Relaxed crystal structures

KPdVF6 (R3), relaxed in r2SCAN+U:
{"group": "R3", "cell": {"a": 5.798, "c": 14.024}, "sites": [["V", "3a", 0, 0, 0], ["Pd", "3a", 0, 0, 0.5005], ["K", "3a", 0, 0, 0.2516], ["F", "9b", 0.1171, 0.3126, 0.0797], ["F", "9b", 0.8857, 0.6877, 0.9204]]}

NaTiVF6 (P1), relaxed in r2SCAN+U:
{"group": "P1", "cell": {"a": 5.63, "b": 5.641, "c": 5.625, "alpha": 58.25, "beta": 58.36, "gamma": 58.89}, "sites": [["V", "1a", 0, 0, 0], ["Ti", "1a", 0.5018, 0.5012, 0.4996], ["Na", "1a", 0.2232, 0.2215, 0.2239], ["F", "1a", 0.752, 0.3349, 0.1745], ["F", "1a", 0.1731, 0.7711, 0.336], ["F", "1a", 0.3339, 0.1865, 0.7468], ["F", "1a", 0.2606, 0.6486, 0.8457], ["F", "1a", 0.8451, 0.2537, 0.6471], ["F", "1a", 0.6483, 0.8351, 0.2682]]}

V2F5 (C2), relaxed in r2SCAN+U:
{"group": "C2", "cell": {"a": 12.805, "b": 4.863, "c": 5.587, "beta": 103.36}, "sites": [["V", "4c", 0.143, 0.25, 0.0386], ["V", "4c", 0.1419, 0.7387, 0.5354], ["F", "2a", 0, 0.0896, 0], ["F", "2b", 0, 0.9044, 0.5], ["F", "4c", 0.1077, 0.5712, 0.2158], ["F", "4c", 0.1022, 0.4288, 0.7107], ["F", "4c", 0.2987, 0.418, 0.1271], ["F", "4c", 0.2967, 0.5707, 0.6177]]}

TiVF6 (P312), relaxed in HSE06:
{"group": "P312", "cell": {"a": 4.983, "c": 4.709}, "sites": [["V", "1a", 0, 0, 0], ["Ti", "1d", "1/3", "2/3", 0.5], ["F", "6l", 0.3093, 0.3512, 0.2657]]}
